Relaxed point defects in O5La2Y2Se (P-3m1)

Each is one defect in a periodic cell, named by the atoms that it adds and removes. Nearby atoms may have rearranged, and its site needn't be the most stable one. Unless it was free, the lattice is the bulk crystal's, which may come from another functional.

Y in place of one O atom (La14O34Se7Y15, charge +5), loosely relaxed in r2SCAN:
70
Lattice="-7.7689 -6.7281 0 -9.7111 3.364 0 0 0 -12.9575" pbc="T T T"
O -13.702 -3.263 -12.853
O -7.802 -0.149 -12.869
O -11.649 0 -12.881
O -3.743 0.045 -12.854
La -7.769 -4.483 -12.185
La -11.596 -4.502 -11.412
La -13.59 -1.156 -11.421
La -5.872 -1.17 -11.406
La -9.681 -1.095 -11.42
La -1.981 -1.114 -11.425
La -7.783 2.31 -11.406
O -11.575 -2.271 -10.754
O -3.95 -2.296 -10.754
O -5.83 1.119 -10.84
O -9.722 1.206 -10.752
O -9.319 -5.389 -10.343
O -7.774 -2.687 -10.341
O -15.918 -2.014 -10.341
Y -7.767 -4.484 -9.163
O -11.735 -4.537 -9.029
O -13.457 -1.243 -9.012
O -2.115 -1.18 -9.016
O -5.826 -1.029 -9.022
O -9.678 -0.942 -9.012
O -7.683 2.204 -9.023
Y -3.945 -2.376 -8.498
Y -11.506 -2.232 -8.499
Y -5.829 1.12 -8.528
Y -9.797 1.238 -8.498
Y -15.028 -2.526 -8.198
Y -7.777 -1.656 -8.206
Y -2.443 0.823 -8.21
Se -7.787 -6.555 -6.763
Se -5.967 -3.464 -6.76
Se -9.546 -3.438 -6.765
Se -11.656 0.001 -6.505
Se -13.36 -3.467 -6.39
Se -4.077 -0.146 -6.39
Se -7.797 0.243 -6.388
Y -7.764 -4.484 -4.519
Y -1.978 -1.172 -4.539
Y -13.532 -1.13 -4.541
Y -9.735 -1.065 -4.541
Y -11.643 -4.528 -4.438
Y -5.861 -1.11 -4.442
Y -7.74 2.263 -4.443
O -9.68 -5.621 -4.043
O -11.58 -2.283 -4.003
O -7.793 -2.257 -4.044
O -3.951 -2.29 -4.001
O -15.536 -2.218 -4.047
O -9.718 1.201 -4
O -5.826 1.12 -3.893
O -1.994 -1.17 -2.287
O -13.526 -1.145 -2.288
O -9.727 -1.055 -2.29
O -11.672 -4.489 -2.188
O -7.767 -4.487 -2.17
O -5.816 -1.106 -2.189
O -7.759 2.226 -2.192
La -15.445 -2.254 -1.65
La -9.764 -5.681 -1.649
La -7.806 -2.16 -1.647
La -3.89 -2.295 -1.54
La -11.604 -2.23 -1.542
La -9.746 1.148 -1.537
La -5.826 1.12 -1.463
O -5.811 -3.409 -0.014
O -9.679 -3.329 -0.015
O -0.041 0.012 -0.018

Y in place of one O atom (La14O34Se7Y15, charge -1), loosely relaxed in r2SCAN:
70
Lattice="-7.7689 -6.7281 0 -9.7111 3.364 0 0 0 -12.9575" pbc="T T T"
La -11.693 -4.423 -11.486
La -1.926 -1.163 -11.492
La -13.58 -1.088 -11.485
La -9.754 -1.117 -11.488
La -5.753 -1.113 -11.486
La -7.798 2.185 -11.484
La -7.773 -4.48 -11.138
O -9.856 -5.68 -10.86
O -15.419 -2.326 -10.854
O -7.757 -2.082 -10.861
O -3.874 -2.259 -10.79
O -11.65 -2.221 -10.793
O -9.728 1.127 -10.789
O -5.826 1.124 -10.83
O -2.064 -1.227 -9.05
O -11.785 -4.471 -9.047
O -13.448 -1.175 -9.045
O -9.745 -0.961 -9.05
O -5.75 -1.009 -9.046
O -7.711 2.135 -9.045
Y -10.021 -5.784 -8.651
Y -15.243 -2.412 -8.632
Y -7.769 -1.885 -8.647
Y -11.525 -2.256 -8.503
Y -3.964 -2.348 -8.499
Y -5.826 1.121 -8.456
Y -9.763 1.252 -8.506
Y -7.777 -4.477 -7.538
Se -11.653 0.004 -6.458
Se -13.567 -3.371 -6.43
Se -9.823 -3.31 -6.363
Se -5.721 -3.317 -6.371
Se -7.78 0.026 -6.43
Se -3.903 -0.024 -6.431
Se -9.706 3.253 -6.36
Y -13.578 -1.137 -4.457
Y -9.702 -1.105 -4.46
Y -5.847 -1.112 -4.457
Y -1.96 -1.125 -4.46
Y -7.749 2.254 -4.454
Y -11.652 -4.511 -4.449
Y -7.768 -4.489 -4.297
O -9.698 -5.607 -3.894
O -7.773 -2.263 -3.9
O -15.546 -2.23 -3.893
O -11.654 -2.247 -3.922
O -3.887 -2.247 -3.927
O -9.708 1.121 -3.926
O -5.824 1.118 -3.917
O -11.639 -4.503 -2.199
O -13.597 -1.132 -2.201
O -9.701 -1.123 -2.205
O -5.85 -1.128 -2.209
O -1.948 -1.117 -2.204
O -7.758 2.262 -2.207
O -7.771 -4.487 -2.123
La -11.646 -2.253 -1.523
La -3.898 -2.243 -1.527
La -9.701 1.132 -1.526
La -5.826 1.116 -1.508
La -9.714 -5.62 -1.432
La -15.527 -2.243 -1.434
La -7.772 -2.235 -1.434
O -13.57 -3.368 -0.075
O -7.778 0.028 -0.084
O -3.907 -0.029 -0.085
O -9.77 -3.326 -0.014
O -5.763 -3.329 -0.022
O -11.651 0.002 -0.035
O -9.713 3.287 -0.027

Y in place of one O atom (La14O34Se7Y15, charge -3, atomic moments summing to 1.5 μB), loosely relaxed in r2SCAN:
70
Lattice="-7.7689 -6.7281 0 -9.7111 3.364 0 0 0 -12.9575" pbc="T T T"
La -11.693 -4.426 -11.46
La -1.942 -1.168 -11.493
La -5.77 -1.128 -11.456
La -13.581 -1.112 -11.447
La -9.743 -1.105 -11.448
La -7.791 2.179 -11.436
La -7.793 -4.486 -11.179
O -7.769 -2.141 -10.953
O -9.874 -5.709 -10.879
O -15.479 -2.303 -10.947
O -5.812 1.112 -10.854
O -3.869 -2.263 -10.813
O -11.635 -2.232 -10.801
O -9.764 1.135 -10.794
O -11.731 -4.538 -9.037
O -2.074 -1.246 -9.044
O -13.378 -1.095 -9.035
O -9.857 -0.968 -9.029
O -5.646 -0.985 -9.039
O -7.789 2.122 -9.031
Y -15.132 -2.451 -8.666
Y -7.761 -1.735 -8.684
Y -9.991 -5.813 -8.637
Y -11.551 -2.319 -8.505
Y -3.969 -2.346 -8.481
Y -9.766 1.226 -8.502
Y -5.865 1.155 -8.503
Y -7.734 -4.429 -7.674
Se -13.552 -3.378 -6.401
Se -11.648 0.002 -6.409
Se -7.773 0.047 -6.394
Se -3.905 -0.008 -6.4
Se -9.792 -3.318 -6.33
Se -5.709 -3.309 -6.333
Se -9.714 3.294 -6.347
Y -9.701 -1.109 -4.454
Y -5.846 -1.111 -4.45
Y -1.953 -1.123 -4.457
Y -7.755 2.266 -4.451
Y -11.645 -4.504 -4.444
Y -13.58 -1.13 -4.449
Y -7.768 -4.488 -4.319
O -9.697 -5.609 -3.871
O -11.657 -2.25 -3.908
O -7.772 -2.261 -3.879
O -15.547 -2.228 -3.877
O -3.891 -2.242 -3.907
O -9.706 1.122 -3.913
O -5.83 1.122 -3.904
O -11.643 -4.508 -2.2
O -13.608 -1.136 -2.198
O -9.696 -1.133 -2.204
O -5.862 -1.124 -2.206
O -1.945 -1.117 -2.205
O -7.76 2.271 -2.205
O -7.77 -4.488 -2.121
La -11.65 -2.253 -1.509
La -3.902 -2.243 -1.514
La -9.699 1.127 -1.516
La -5.83 1.118 -1.493
La -9.714 -5.62 -1.414
La -15.536 -2.238 -1.398
La -7.774 -2.246 -1.403
O -13.56 -3.375 -0.089
O -9.824 -3.319 -0.063
O -5.714 -3.3 -0.084
O -7.784 0.043 -0.096
O -3.919 -0.037 -0.113
O -9.736 3.232 -0.079
O -11.653 -0.013 -0.047

Y in place of one O atom (La14O34Se7Y15, charge +2, atomic moments summing to 2.5 μB), loosely relaxed in r2SCAN:
70
Lattice="-7.7689 -6.7281 0 -9.7111 3.364 0 0 0 -12.9575" pbc="T T T"
O -13.691 -3.281 -12.897
O -7.796 -0.126 -12.901
O -3.757 0.044 -12.9
La -7.772 -4.488 -11.934
La -11.593 -4.502 -11.416
La -13.606 -1.154 -11.425
La -5.872 -1.171 -11.413
La -9.676 -1.115 -11.424
La -1.964 -1.096 -11.427
La -7.782 2.298 -11.411
O -11.592 -2.266 -10.777
O -3.932 -2.284 -10.78
O -5.826 1.116 -10.84
O -9.72 1.184 -10.776
O -9.447 -5.455 -10.492
O -7.774 -2.544 -10.494
O -15.804 -2.092 -10.484
O -11.768 -4.483 -9.035
O -13.427 -1.184 -9.031
O -2.078 -1.234 -9.033
O -5.761 -1.027 -9.034
O -9.74 -0.942 -9.029
O -7.701 2.137 -9.032
Y -7.764 -4.48 -8.794
Y -3.951 -2.357 -8.486
Y -11.524 -2.245 -8.486
Y -5.827 1.118 -8.481
Y -9.782 1.234 -8.485
Y -15.054 -2.519 -8.324
Y -7.775 -1.68 -8.323
Y -2.423 0.838 -8.326
Se -7.78 -6.611 -6.642
Se -9.597 -3.414 -6.642
Se -5.922 -3.432 -6.638
Se -11.654 0 -6.486
Se -13.423 -3.444 -6.374
Se -4.034 -0.105 -6.37
Se -7.789 0.183 -6.369
Y -11.64 -4.507 -4.47
Y -7.766 -4.485 -4.527
Y -13.562 -1.126 -4.543
Y -9.722 -1.089 -4.541
Y -5.849 -1.118 -4.47
Y -1.959 -1.147 -4.541
Y -7.749 2.262 -4.469
O -9.692 -5.615 -4.008
O -11.6 -2.261 -3.98
O -7.782 -2.255 -4.008
O -3.927 -2.281 -3.981
O -15.541 -2.228 -4.009
O -9.722 1.175 -3.978
O -5.826 1.121 -3.896
O -13.558 -1.139 -2.275
O -9.715 -1.082 -2.275
O -1.975 -1.149 -2.275
O -11.667 -4.485 -2.199
O -7.768 -4.486 -2.214
O -5.816 -1.111 -2.197
O -7.761 2.229 -2.198
La -9.734 -5.65 -1.616
La -15.489 -2.244 -1.617
La -7.791 -2.203 -1.617
La -3.88 -2.28 -1.543
La -11.624 -2.226 -1.542
La -9.738 1.137 -1.541
La -5.824 1.12 -1.492
O -5.809 -3.399 -0.037
O -9.691 -3.337 -0.04
O -11.654 -0.001 -0.001
O -0.033 0 -0.041

Y in place of one O atom (La14O34Se7Y15, charge +4, atomic moments summing to 0.8 μB), loosely relaxed in r2SCAN:
70
Lattice="-7.7689 -6.7281 0 -9.7111 3.364 0 0 0 -12.9575" pbc="T T T"
O -13.702 -3.27 -12.853
O -7.799 -0.143 -12.869
O -11.655 0.004 -12.896
O -3.762 0.036 -12.867
La -7.801 -4.487 -12.06
La -11.6 -4.495 -11.42
La -13.599 -1.161 -11.413
La -5.88 -1.176 -11.402
La -9.685 -1.092 -11.421
La -1.98 -1.111 -11.434
La -7.779 2.303 -11.394
O -11.579 -2.258 -10.755
O -3.953 -2.3 -10.753
O -5.826 1.111 -10.833
O -9.718 1.205 -10.752
O -9.366 -5.394 -10.423
O -7.822 -2.657 -10.349
O -15.907 -2.061 -10.328
O -11.748 -4.507 -9.043
Y -7.749 -4.501 -9.047
O -13.449 -1.231 -9.003
O -2.103 -1.214 -9.036
O -5.817 -1.023 -9.019
O -9.685 -0.934 -9.007
O -7.673 2.187 -9.006
Y -3.954 -2.367 -8.483
Y -11.505 -2.232 -8.493
Y -5.809 1.12 -8.505
Y -9.79 1.246 -8.489
Y -2.435 0.818 -8.307
Y -15.017 -2.529 -8.196
Y -7.77 -1.659 -8.227
Se -9.55 -3.435 -6.752
Se -7.779 -6.559 -6.74
Se -5.949 -3.454 -6.73
Se -11.653 0 -6.506
Se -13.359 -3.466 -6.387
Se -4.052 -0.121 -6.384
Se -7.789 0.237 -6.391
Y -11.638 -4.531 -4.451
Y -7.76 -4.483 -4.527
Y -1.976 -1.162 -4.547
Y -13.535 -1.131 -4.535
Y -9.729 -1.073 -4.544
Y -5.847 -1.105 -4.458
Y -7.744 2.266 -4.448
O -9.683 -5.621 -4.04
O -11.58 -2.283 -3.999
O -3.946 -2.295 -3.998
O -15.529 -2.221 -4.04
O -7.785 -2.247 -4.047
O -9.716 1.198 -4
O -5.828 1.124 -3.898
O -1.991 -1.162 -2.288
O -13.54 -1.147 -2.281
O -9.722 -1.063 -2.291
O -11.667 -4.495 -2.193
O -7.767 -4.484 -2.223
O -5.819 -1.108 -2.198
O -7.758 2.231 -2.193
La -9.74 -5.668 -1.642
La -15.475 -2.243 -1.634
La -7.801 -2.185 -1.644
La -3.893 -2.289 -1.54
La -11.609 -2.232 -1.543
La -9.742 1.149 -1.542
La -5.826 1.115 -1.476
O -9.693 -3.318 -0.05
O -5.816 -3.406 -0.022
O -0.038 0 -0.043

Y in place of one O atom (La14O34Se7Y15, charge -2, atomic moments summing to 0.7 μB), loosely relaxed in r2SCAN:
70
Lattice="-7.7689 -6.7281 0 -9.7111 3.364 0 0 0 -12.9575" pbc="T T T"
La -11.674 -4.429 -11.485
La -1.93 -1.167 -11.49
La -13.581 -1.101 -11.484
La -5.767 -1.117 -11.458
La -7.791 2.175 -11.461
La -9.733 -1.112 -11.447
La -7.776 -4.497 -11.168
O -9.863 -5.7 -10.857
O -15.423 -2.325 -10.866
O -7.754 -2.167 -10.936
O -3.86 -2.273 -10.802
O -11.656 -2.233 -10.803
O -9.745 1.141 -10.784
O -5.805 1.137 -10.849
O -11.795 -4.5 -9.046
O -13.434 -1.192 -9.047
O -2.049 -1.24 -9.044
O -9.84 -0.965 -9.034
O -5.632 -1.024 -9.042
O -7.697 2.217 -9.044
Y -7.759 -1.75 -8.681
Y -10.032 -5.801 -8.64
Y -15.251 -2.38 -8.616
Y -3.936 -2.369 -8.495
Y -11.531 -2.289 -8.499
Y -5.866 1.098 -8.488
Y -9.723 1.238 -8.511
Y -7.792 -4.399 -7.592
Se -13.575 -3.375 -6.418
Se -5.705 -3.312 -6.364
Se -11.647 0.006 -6.434
Se -7.784 0.045 -6.41
Se -3.91 -0.019 -6.411
Se -9.711 3.297 -6.362
Se -9.844 -3.309 -6.34
Y -13.575 -1.134 -4.453
Y -9.705 -1.107 -4.455
Y -5.848 -1.114 -4.453
Y -1.957 -1.124 -4.461
Y -7.758 2.263 -4.454
Y -11.659 -4.512 -4.445
Y -7.768 -4.493 -4.306
O -9.701 -5.608 -3.882
O -7.774 -2.265 -3.893
O -15.545 -2.227 -3.882
O -11.655 -2.25 -3.913
O -3.892 -2.245 -3.919
O -9.711 1.12 -3.923
O -5.833 1.115 -3.91
O -11.645 -4.509 -2.199
O -13.6 -1.133 -2.2
O -9.694 -1.132 -2.205
O -5.858 -1.13 -2.206
O -1.945 -1.116 -2.207
O -7.762 2.264 -2.208
O -7.771 -4.488 -2.119
La -11.647 -2.253 -1.515
La -3.898 -2.241 -1.521
La -9.703 1.125 -1.522
La -5.831 1.116 -1.498
La -9.715 -5.62 -1.426
La -15.53 -2.243 -1.418
La -7.774 -2.244 -1.408
O -13.568 -3.371 -0.091
O -5.718 -3.322 -0.057
O -7.782 0.034 -0.087
O -3.913 -0.036 -0.101
O -9.81 -3.323 -0.048
O -11.642 -0.006 -0.041
O -9.718 3.252 -0.049

Y in place of one O atom (La14O34Se7Y15, charge -4, atomic moments summing to 2.3 μB), loosely relaxed in r2SCAN:
70
Lattice="-7.7689 -6.7281 0 -9.7111 3.364 0 0 0 -12.9575" pbc="T T T"
La -1.931 -1.159 -11.461
La -9.749 -1.103 -11.451
La -11.687 -4.416 -11.441
La -13.582 -1.094 -11.446
La -5.763 -1.128 -11.445
La -7.785 2.177 -11.439
La -7.783 -4.486 -11.19
O -15.454 -2.313 -10.976
O -7.775 -2.123 -10.984
O -9.856 -5.687 -10.924
O -5.811 1.112 -10.855
O -3.866 -2.256 -10.809
O -11.646 -2.212 -10.809
O -9.743 1.13 -10.809
O -11.774 -4.447 -9.031
O -2.028 -1.33 -9.034
O -13.372 -1.085 -9.031
O -5.7 -1.022 -9.036
O -9.863 -0.947 -9.032
O -7.749 2.116 -9.034
Y -10.115 -5.874 -8.658
Y -15.12 -2.455 -8.681
Y -7.791 -1.742 -8.697
Y -11.545 -2.29 -8.489
Y -3.986 -2.334 -8.484
Y -5.837 1.125 -8.509
Y -9.74 1.243 -8.496
Y -7.761 -4.456 -7.752
Se -13.554 -3.38 -6.392
Se -11.652 0.002 -6.387
Se -7.774 0.037 -6.385
Se -3.93 -0.025 -6.378
Se -9.784 -3.313 -6.321
Se -5.736 -3.338 -6.301
Se -9.707 3.293 -6.332
Y -1.939 -1.117 -4.454
Y -7.754 2.265 -4.45
Y -11.638 -4.5 -4.446
Y -13.587 -1.123 -4.443
Y -9.704 -1.115 -4.448
Y -5.846 -1.124 -4.445
Y -7.76 -4.482 -4.348
O -9.697 -5.609 -3.873
O -11.661 -2.25 -3.896
O -7.78 -2.257 -3.866
O -15.544 -2.236 -3.862
O -3.88 -2.236 -3.896
O -9.7 1.117 -3.902
O -5.825 1.121 -3.898
O -11.636 -4.511 -2.202
O -13.61 -1.13 -2.19
O -9.7 -1.134 -2.194
O -5.86 -1.127 -2.202
O -1.936 -1.108 -2.204
O -7.754 2.27 -2.201
O -7.766 -4.484 -2.126
La -11.654 -2.257 -1.502
La -3.893 -2.235 -1.506
La -9.696 1.129 -1.508
La -5.824 1.118 -1.49
La -9.704 -5.614 -1.406
La -15.539 -2.237 -1.394
La -7.775 -2.248 -1.395
O -13.55 -3.384 -0.102
O -9.841 -3.308 -0.079
O -5.705 -3.288 -0.084
O -3.917 -0.04 -0.121
O -7.778 0.052 -0.109
O -9.726 3.221 -0.092
O -11.653 -0.001 -0.05

Y in place of one Se atom (La14O35Se6Y15, charge +1, atomic moments summing to 1.7 μB), loosely relaxed in r2SCAN:
70
Lattice="-7.7689 -6.7281 0 -9.7111 3.364 0 0 0 -12.9575" pbc="T T T"
O -13.6 -3.366 -12.91
O -5.782 -3.356 -12.935
O -11.696 -0.064 -12.945
O -3.925 0.006 -12.894
La -9.696 -1.226 -11.529
La -1.923 -1.107 -11.459
La -7.672 2.291 -11.517
La -11.659 -4.505 -11.437
La -7.704 -4.479 -11.436
La -13.567 -1.12 -11.382
La -5.788 -1.119 -11.4
O -9.666 1.088 -11.008
O -9.676 -5.616 -10.767
O -11.647 -2.272 -10.741
O -15.524 -2.243 -10.717
O -7.721 -2.236 -10.749
O -3.806 -2.205 -10.674
O -5.789 1.101 -10.738
O -9.677 -1.226 -9.095
O -7.667 2.204 -9.107
O -11.635 -4.502 -9.007
O -7.737 -4.441 -9.024
O -13.585 -1.127 -8.982
O -5.796 -1.116 -8.951
O -1.714 -1.153 -8.855
Y -9.507 0.956 -8.848
Y -9.64 -5.52 -8.517
Y -11.652 -2.28 -8.469
Y -7.734 -2.261 -8.46
Y -5.772 1.118 -8.461
Y -15.572 -2.286 -8.43
Y -3.855 -2.278 -8.418
Se -13.624 -3.381 -6.476
Se -9.707 -3.366 -6.479
Se -5.828 -3.353 -6.468
Se -11.733 -0.136 -6.477
Se -7.877 0.145 -6.507
Y -10.348 2.213 -6.48
Se -3.661 -0.037 -6.447
Y -7.784 -4.548 -4.526
Y -11.664 -4.444 -4.475
Y -13.626 -1.112 -4.477
Y -9.741 -1.109 -4.515
Y -5.866 -1.126 -4.497
Y -7.714 2.319 -4.426
Y -2.154 -1.022 -4.109
O -9.835 1.272 -4.108
O -7.798 -2.196 -3.984
O -5.804 1.112 -3.964
O -3.971 -2.257 -3.864
O -15.523 -2.219 -3.93
O -11.662 -2.23 -3.948
O -9.785 -5.536 -3.82
O -9.731 -1.034 -2.259
O -7.764 -4.458 -2.227
O -11.687 -4.448 -2.17
O -13.608 -1.122 -2.204
O -5.838 -1.12 -2.229
O -7.78 2.239 -2.197
O -1.973 -1.094 -1.947
La -7.783 -2.199 -1.575
La -15.559 -2.219 -1.515
La -11.675 -2.204 -1.53
La -9.693 1.142 -1.462
La -5.82 1.099 -1.521
La -9.708 -5.5 -1.432
La -3.959 -2.287 -1.414
O -7.734 -0.029 -0.079
O -7.704 -6.646 -0.003
O -9.694 -3.324 -0.022

Y in place of one Se atom (La14O35Se6Y15, charge +3, atomic moments summing to 1.4 μB), loosely relaxed in r2SCAN:
70
Lattice="-7.7689 -6.7281 0 -9.7111 3.364 0 0 0 -12.9575" pbc="T T T"
O -9.693 -3.361 -12.939
O -7.744 -0.06 -12.872
O -3.935 0.051 -12.909
La -7.859 -4.446 -11.508
La -9.676 -1.158 -11.471
La -13.505 -1.053 -11.521
La -7.816 2.244 -11.506
La -11.703 -4.454 -11.406
La -5.856 -1.078 -11.381
La -1.996 -1.053 -11.449
O -15.517 -2.201 -10.991
O -9.734 1.125 -10.811
O -9.749 -5.578 -10.731
O -11.627 -2.228 -10.741
O -7.754 -2.244 -10.715
O -3.902 -2.188 -10.736
O -5.951 1.2 -10.63
O -7.781 -4.456 -9.06
O -13.502 -1.028 -9.077
O -11.67 -4.48 -8.98
O -9.695 -1.128 -9.028
O -1.942 -1.083 -9.003
O -5.845 -1.092 -8.933
Y -15.469 -1.968 -8.841
O -8.028 2.508 -8.751
Y -9.824 1.052 -8.592
Y -9.736 -5.57 -8.484
Y -11.62 -2.222 -8.489
Y -7.784 -2.221 -8.459
Y -3.871 -2.185 -8.459
Y -5.812 1.139 -8.404
Y -16.176 -3.475 -6.452
Se -5.895 -3.54 -6.488
Se -9.691 -3.372 -6.488
Se -13.478 -3.338 -6.498
Se -3.873 -0.004 -6.474
Se -11.631 0.064 -6.492
Se -7.852 0.2 -6.455
Y -13.531 -1.127 -4.592
Y -11.621 -4.516 -4.498
Y -5.802 -1.158 -4.5
Y -9.747 -1.121 -4.494
Y -1.998 -1.141 -4.453
Y -7.873 -4.393 -4.434
O -15.94 -2.639 -4.304
O -9.688 -5.634 -3.99
O -3.893 -2.296 -4.001
O -11.652 -2.241 -3.996
O -7.786 -2.175 -3.97
Y -7.7 1.918 -4.049
O -5.715 1.033 -3.872
O -9.757 1.123 -3.889
O -13.748 -1.241 -2.381
O -11.611 -4.487 -2.238
O -7.744 -4.467 -2.228
O -9.743 -1.118 -2.209
O -5.819 -1.147 -2.239
O -2.019 -1.131 -2.205
O -7.763 2.168 -1.916
La -11.698 -2.268 -1.57
La -3.948 -2.332 -1.565
La -9.702 -5.618 -1.525
La -7.77 -2.208 -1.519
La -15.593 -2.249 -1.42
La -9.843 1.085 -1.431
La -5.704 1.062 -1.41
O -5.805 -3.368 -0.096
O -11.737 -0.032 -0.079
O -13.517 -3.355 -0.009
O -0.101 0.029 -0.014

Y in place of one Se atom (La14O35Se6Y15, charge +5), loosely relaxed in r2SCAN:
70
Lattice="-7.7689 -6.7281 0 -9.7111 3.364 0 0 0 -12.9575" pbc="T T T"
O -13.469 -3.41 -12.923
O -7.767 -0.063 -12.933
O -3.91 0.047 -12.863
La -7.732 2.212 -11.775
La -7.755 -4.423 -11.505
La -13.572 -1.19 -11.457
La -9.713 -1.126 -11.461
La -2.005 -1.126 -11.5
La -11.661 -4.475 -11.38
La -5.849 -1.066 -11.372
O -9.643 -5.62 -10.806
O -15.553 -2.392 -10.751
O -3.94 -2.287 -10.82
O -7.76 -2.187 -10.758
O -9.616 1.209 -10.76
O -11.637 -2.268 -10.706
O -5.996 1.235 -10.528
O -7.755 -4.32 -9.095
O -2.079 -1.183 -9.113
O -11.549 -4.538 -8.97
O -13.573 -1.114 -9.026
O -9.771 -1.133 -9.019
O -5.797 -1.142 -8.952
Y -9.552 -5.663 -8.587
Y -15.59 -1.987 -8.625
Y -9.977 1.049 -8.622
Y -11.65 -2.282 -8.481
Y -3.91 -2.287 -8.509
Y -7.815 -2.17 -8.499
Y -5.546 0.992 -8.36
O -9.475 3.231 -7.947
Se -13.85 -3.435 -6.598
Se -7.849 0.288 -6.574
Se -9.655 -3.419 -6.514
Se -5.913 -3.435 -6.467
Se -3.711 -0.065 -6.473
Se -11.654 0.074 -6.467
Y -8.916 2.951 -6.018
Y -11.494 -4.535 -4.551
Y -13.583 -1.191 -4.598
Y -9.75 -1.133 -4.64
Y -5.752 -1.197 -4.486
Y -7.801 -4.265 -4.421
Y -2.111 -1.18 -4.367
O -15.781 -2.526 -4.203
O -9.612 1.59 -4.223
O -9.539 -5.676 -4.066
O -11.651 -2.297 -4.099
O -7.785 -2.091 -4.008
Y -7.381 2.014 -4
O -3.935 -2.376 -3.946
O -5.548 0.974 -3.9
O -13.661 -1.276 -2.364
O -9.767 -0.964 -2.417
O -11.504 -4.495 -2.292
O -7.734 -4.368 -2.25
O -5.788 -1.184 -2.203
O -2.04 -1.156 -2.177
O -7.61 2.124 -1.934
La -11.625 -2.264 -1.606
La -9.612 -5.591 -1.526
La -3.941 -2.412 -1.495
La -15.592 -2.214 -1.53
La -7.819 -2.116 -1.529
La -9.79 1.15 -1.512
La -5.544 1.008 -1.408
O -7.764 -6.714 -0.158
O -5.792 -3.53 -0.059
O -9.668 -3.278 -0.063
O -11.621 -0.04 -0.075

Y in place of one Se atom (La14O35Se6Y15, charge -1), loosely relaxed in r2SCAN:
70
Lattice="-7.7689 -6.7281 0 -9.7111 3.364 0 0 0 -12.9575" pbc="T T T"
O -17.356 -3.281 -12.892
O -13.59 -3.323 -12.873
O -9.709 -3.346 -12.937
O -5.801 -3.343 -12.938
O -11.659 -0.06 -12.893
O -3.919 0.007 -12.922
La -7.719 -4.51 -11.452
La -9.688 -1.191 -11.504
La -1.912 -1.141 -11.508
La -7.678 2.281 -11.533
La -11.645 -4.5 -11.442
La -13.57 -1.12 -11.406
La -5.802 -1.135 -11.429
O -9.668 1.112 -10.939
O -9.681 -5.649 -10.77
O -7.726 -2.252 -10.752
O -5.771 1.086 -10.767
O -11.632 -2.27 -10.74
O -15.525 -2.245 -10.717
O -3.825 -2.213 -10.707
O -9.663 -1.188 -9.088
O -7.628 2.191 -9.139
O -11.627 -4.52 -9.024
O -7.754 -4.451 -9.033
O -13.573 -1.136 -9.011
O -5.804 -1.122 -8.972
O -1.816 -1.196 -8.878
Y -9.557 1.049 -8.763
Y -9.619 -5.582 -8.519
Y -11.638 -2.286 -8.485
Y -7.747 -2.26 -8.475
Y -5.772 1.106 -8.489
Y -15.598 -2.331 -8.448
Y -3.86 -2.299 -8.443
Se -13.631 -3.398 -6.497
Se -9.709 -3.385 -6.51
Se -5.846 -3.373 -6.498
Se -11.75 -0.193 -6.524
Se -3.705 -0.02 -6.452
Se -7.86 0.135 -6.517
Y -10.372 2.123 -6.284
Y -7.777 -4.562 -4.508
Y -13.613 -1.094 -4.491
Y -9.725 -1.136 -4.514
Y -5.841 -1.118 -4.483
Y -11.705 -4.412 -4.444
Y -7.728 2.336 -4.411
Y -2.271 -0.786 -4.059
O -9.738 1.132 -4.091
O -11.677 -2.205 -3.953
O -7.796 -2.216 -3.985
O -5.863 1.131 -3.976
O -3.984 -2.309 -3.936
O -15.488 -2.194 -3.931
O -9.788 -5.32 -3.825
O -7.758 -4.493 -2.2
O -5.911 -1.16 -2.232
O -13.606 -1.075 -2.187
O -9.722 -1.104 -2.245
O -7.719 2.271 -2.188
O -11.732 -4.341 -2.139
O -1.805 -1.116 -1.88
La -7.795 -2.255 -1.566
La -5.763 1.061 -1.557
La -9.788 -5.513 -1.457
La -15.541 -2.202 -1.512
La -11.694 -2.154 -1.507
La -3.925 -2.184 -1.504
La -9.625 1.111 -1.548
O -7.729 -0.049 -0.038

Y in place of one Se atom (La14O35Se6Y15, charge -3), loosely relaxed in r2SCAN:
70
Lattice="-7.7689 -6.7281 0 -9.7111 3.364 0 0 0 -12.9575" pbc="T T T"
O -13.591 -3.295 -12.935
La -9.669 -1.227 -11.457
La -1.921 -1.014 -11.475
La -7.795 2.354 -11.457
La -7.765 -4.579 -11.353
La -11.724 -4.452 -11.404
La -13.528 -1.076 -11.407
La -5.857 -1.114 -11.434
O -9.727 0.999 -11.174
O -9.842 -5.506 -10.76
O -3.929 -2.213 -10.816
O -5.83 1.092 -10.781
O -7.73 -2.263 -10.732
O -11.635 -2.236 -10.729
O -15.42 -2.124 -10.739
O -2.133 -1.152 -9.107
O -7.564 2.236 -9.081
O -11.727 -4.423 -8.988
O -7.775 -4.338 -8.961
O -13.48 -1.056 -8.995
O -9.703 -1.117 -9.044
O -5.828 -1.11 -8.984
Y -9.716 1.413 -8.933
Y -9.548 -5.691 -8.511
Y -15.717 -2.328 -8.504
Y -3.925 -2.263 -8.482
Y -11.636 -2.211 -8.453
Y -7.797 -2.185 -8.452
Y -5.771 1.132 -8.468
Se -9.719 -3.394 -6.459
Se -5.844 -3.407 -6.457
Se -13.686 -3.363 -6.431
Se -11.7 0.012 -6.394
Se -7.684 0.009 -6.408
Se -3.783 -0.019 -6.444
Y -9.704 1.925 -6.42
Y -7.762 -4.633 -4.516
Y -11.67 -4.478 -4.47
Y -9.691 -1.167 -4.475
Y -13.587 -1.1 -4.468
Y -5.836 -1.15 -4.461
Y -2.039 -1.048 -4.274
Y -7.649 2.313 -4.273
O -9.709 1.138 -4.001
O -9.798 -5.561 -3.864
O -11.659 -2.255 -3.948
O -7.776 -2.254 -3.942
O -3.951 -2.262 -3.869
O -15.487 -2.21 -3.873
O -5.753 1.067 -3.88
O -11.687 -4.455 -2.176
O -7.777 -4.51 -2.25
O -13.585 -1.109 -2.211
O -9.707 -1.138 -2.231
O -5.819 -1.135 -2.195
O -1.916 -1.095 -2.041
O -7.783 2.253 -2.039
La -9.723 -5.535 -1.458
La -7.758 -2.263 -1.534
La -15.546 -2.186 -1.457
La -11.677 -2.22 -1.513
La -9.713 1.069 -1.459
La -5.806 1.082 -1.452
La -3.9 -2.264 -1.446
O -5.818 -3.369 -0.083
O -11.701 -0.093 -0.103
O -7.708 -0.133 -0.087
O -7.765 -6.57 0.001
O -9.715 -3.354 -0.042
O -3.924 0.054 -0.028
